Relaxed surfaces of Bi2TeO6 (Cmce)

Miller indices refer to the conventional cell with roughly a = 5.4 Å, b = 16.6 Å, c = 5.4 Å. A slab's termination, or an adsorbate's site, needn't be the most stable one. Unless it was free, the lattice is the bulk crystal's, which may come from another functional.

A (131) slab (16 Bi, 48 O and 8 Te atoms), relaxed in r2SCAN+D3(BJ) with the first 32 atoms held:
72
Lattice="7.5989 0 0 -1.9077 10.041 0 0 0 26.4557" pbc="T T F"
O 1.9 3.386 10.87
O 5.699 3.421 10.894
O 5.985 6.221 10.866
O 3.797 7.51 11.405
Bi 3.844 4.432 11.645
Bi -0.045 4.483 11.572
Bi 1.858 1.296 11.682
Te 1.897 7.884 11.664
Te 5.697 7.884 11.664
Bi 5.746 1.245 11.756
O -0.003 8.259 11.922
O 0.003 2.307 12.434
O 3.802 2.342 12.458
O 5.409 9.548 12.462
O 2.185 9.222 12.935
O 1.9 6.431 12.969
O 5.414 4.39 13.521
O 5.699 7.181 13.486
O 5.705 1.229 13.998
O 1.905 1.264 14.022
O 2.19 4.064 13.994
O 0.003 5.353 14.534
Bi 3.76 2.326 14.7
Bi 0.05 2.276 14.774
Te 1.902 5.728 14.792
Te 5.702 5.728 14.792
Bi 3.755 9.18 14.81
Bi 0.045 9.129 14.884
O 3.802 6.103 15.05
O 0.008 0.186 15.586
O 3.807 0.151 15.562
O 1.614 7.392 15.59
O 0.37 1.47 7.292
O 5.405 8.633 7.351
O 1.897 5.535 7.598
O 5.807 5.683 7.737
O 2.243 8.406 7.653
Te 0.088 0.098 8.447
Bi 0.351 6.66 8.354
Bi 4.319 7.027 8.449
Bi 1.92 3.565 8.554
Bi 5.681 3.655 8.588
O 0.08 9.503 8.565
Te 1.958 9.948 8.611
O 5.713 0.441 8.658
O 3.523 1.701 8.81
O 0.003 4.543 9.341
O 3.837 4.497 9.318
O 5.57 8.524 9.826
O 0.21 1.187 9.987
O 1.553 6.627 10.337
O 2.048 9.427 10.427
O 5.551 4.185 16.029
O 6.046 6.985 16.119
O 1.698 2.384 16.468
O 2.029 5.088 16.63
O -0.003 9.069 17.114
O 3.762 9.115 17.138
O 5.983 1.871 17.646
O 3.793 3.131 17.798
Te 5.641 3.664 17.845
Bi 7.586 0.006 17.902
O -0.08 4.109 17.891
Bi 1.918 9.957 17.868
Te 1.819 3.474 18.009
Bi 3.28 6.586 18.007
Bi -0.351 6.952 18.101
O 1.792 7.93 18.719
O 5.356 5.206 18.803
O 5.702 8.078 18.858
O 2.194 4.979 19.105
O 1.537 2.102 19.163

A (131) slab (24 Bi, 72 O and 12 Te atoms), relaxed in r2SCAN+D3(BJ) with the first 36 atoms held:
108
Lattice="7.5989 0 0 -1.9077 10.041 0 0 0 32.712" pbc="T T F"
O 5.414 4.39 13.521
O 5.699 7.181 13.486
O 5.705 1.229 13.998
O 1.905 1.264 14.022
O 2.19 4.064 13.994
O 0.003 5.353 14.534
Bi 3.76 2.326 14.7
Bi 0.05 2.276 14.774
Te 1.902 5.728 14.792
Te 5.702 5.728 14.792
Bi 3.755 9.18 14.81
Bi 0.045 9.129 14.884
O 3.802 6.103 15.05
O 0.008 0.186 15.586
O 3.807 0.151 15.562
O 1.614 7.392 15.59
O 5.705 4.275 16.098
O 5.99 7.065 16.063
O 1.62 2.234 16.649
O 1.905 5.024 16.614
O 5.995 1.907 17.122
O 0.003 9.113 17.126
O 3.802 9.148 17.15
O 3.807 3.197 17.662
Bi 7.565 0.17 17.828
Bi 3.855 0.119 17.902
Te 1.908 3.571 17.92
Te 5.707 3.571 17.92
Bi -0.039 7.023 17.938
Bi 3.849 6.973 18.012
O 0.008 3.946 18.178
O 5.419 5.235 18.718
O 5.705 8.035 18.69
O 1.905 8.07 18.714
O 1.91 2.118 19.226
O 2.196 4.909 19.191
O 0.469 1.441 7.425
O 5.449 8.618 7.397
O 1.998 5.686 7.624
O 2.112 8.487 7.647
O 5.767 5.694 7.672
Bi 0.35 6.742 8.341
Bi 4.206 6.929 8.374
Te 0.042 0.058 8.528
O 5.66 0.494 8.542
Bi 1.961 3.626 8.49
Bi 5.724 3.671 8.526
Te 1.918 9.974 8.711
O 0.038 9.496 8.896
O 3.468 1.713 8.983
O 0.035 4.597 9.236
O 3.869 4.548 9.255
O 5.335 8.538 9.883
O 0.078 1.152 10.084
O 1.488 6.673 10.334
O 2.228 9.39 10.482
O 1.894 3.429 10.742
O 5.762 3.455 10.765
O 5.931 6.203 10.897
Bi -0.008 4.535 11.516
Bi 3.89 4.444 11.598
O 3.713 7.373 11.599
Bi 5.856 1.235 11.72
Bi 1.859 1.358 11.669
Te 1.839 7.883 11.724
Te 5.621 7.874 11.678
O -0.07 8.377 11.803
O 0.038 2.363 12.446
O 3.796 2.395 12.429
O 5.297 9.519 12.52
O 1.721 6.394 12.936
O 2.078 9.179 13.03
O 5.532 0.12 19.682
O 5.888 2.905 19.776
O 0.405 9.821 20.192
O -0.027 6.936 20.266
O 3.814 6.904 20.283
O 0.081 0.922 20.909
Te 1.989 1.425 21.034
Te 5.771 1.416 20.988
Bi 5.751 7.941 21.043
Bi 1.754 8.064 20.992
O 3.897 1.926 21.113
Bi 3.719 4.855 21.114
Bi 0.019 4.765 21.196
O 1.679 3.096 21.815
O 1.848 5.844 21.947
O 5.716 5.871 21.97
O 3.473 9.95 22.23
O 6.122 2.627 22.378
O -0.068 8.147 22.628
O 2.274 0.762 22.829
O -0.024 4.703 23.476
O 3.74 4.751 23.457
O 4.142 7.586 23.729
O 5.664 9.844 23.816
Te 3.784 9.367 24.001
Bi 1.886 5.628 24.186
Bi 5.648 5.673 24.222
O 1.949 8.805 24.17
Te -0.031 9.241 24.184
Bi 3.404 2.37 24.338
Bi -0.339 2.557 24.371
O 1.843 3.606 25.04
O 5.498 0.813 25.064
O 5.612 3.613 25.088
O 2.161 0.681 25.315
O -0.459 7.858 25.287
